Relaxed structures: I4/mmm In(001) on Fm-3m Ir(111)

3 cells of In(001) on 5 of Ir(111), with [110] along [1-21]; the film is strained by +0.4% and −3.4% in the plane and +3.5% along its normal. The learned potential PET-MAD placed the film on the substrate, for up to three pairs of terminations. DFT then relaxed up to 6 Å on each side of the interface, with the rest of the substrate held and the rest of the film rigid, and the same atoms of each slab alone.

The interface (In15Ir30), relaxed in r2SCAN+rVV10:
45
Lattice="0 4.694 0 -6.7751 -2.347 0 0 0 35.84" pbc="T T F"
Ir -5.416 -1.566 6.51
Ir -6.771 0.781 6.51
Ir -4.061 0.781 6.51
Ir -1.351 0.781 6.51
Ir -2.706 3.128 6.51
Ir -6.772 -0.784 8.675
Ir -4.062 -0.784 8.675
Ir -5.417 1.563 8.675
Ir -2.707 1.563 8.675
Ir -1.352 3.91 8.675
Ir -5.42 0 10.876
Ir -2.71 0 10.876
Ir 0 0 10.876
Ir -4.065 2.347 10.876
Ir -1.355 2.347 10.876
Ir -5.416 -1.56 13.102
Ir -6.77 0.786 13.094
Ir -4.06 0.786 13.102
Ir -1.351 0.787 13.091
Ir -2.706 3.133 13.095
Ir -6.774 -0.781 15.305
Ir -4.063 -0.783 15.306
Ir -5.422 1.563 15.307
Ir -2.712 1.566 15.304
Ir -1.354 3.914 15.297
Ir -5.414 -0.016 17.51
Ir -2.703 0.003 17.501
Ir -0.012 0.003 17.499
Ir -4.074 2.33 17.509
Ir -1.358 2.357 17.469
In -3.717 -1.042 19.822
In -1.36 1.012 19.788
In -5.78 1.304 19.821
In -1.38 3.152 22.076
In -5.912 -1.459 22.217
In -3.613 0.894 22.219
In -5.917 0.95 24.546
In -1.4 0.95 24.546
In -3.658 3.297 24.546
In -5.917 -1.402 26.943
In -3.659 0.945 26.943
In -1.4 3.292 26.943
In -5.917 0.949 29.356
In -1.4 0.949 29.356
In -3.658 3.296 29.356

The strained slab of I4/mmm In(001) alone (In15), relaxed in r2SCAN+rVV10:
15
Lattice="0 4.694 0 -6.7751 -2.347 0 0 0 23.04" pbc="T T F"
In -5.917 0.942 6.712
In -1.4 0.942 6.712
In -3.659 3.289 6.712
In -5.917 -1.407 9.124
In -3.659 0.94 9.124
In -1.401 3.287 9.124
In -5.916 0.941 11.519
In -1.399 0.941 11.519
In -3.658 3.288 11.519
In -5.916 -1.411 13.916
In -3.658 0.936 13.916
In -1.4 3.283 13.916
In -5.916 0.94 16.328
In -1.399 0.94 16.328
In -3.658 3.287 16.328
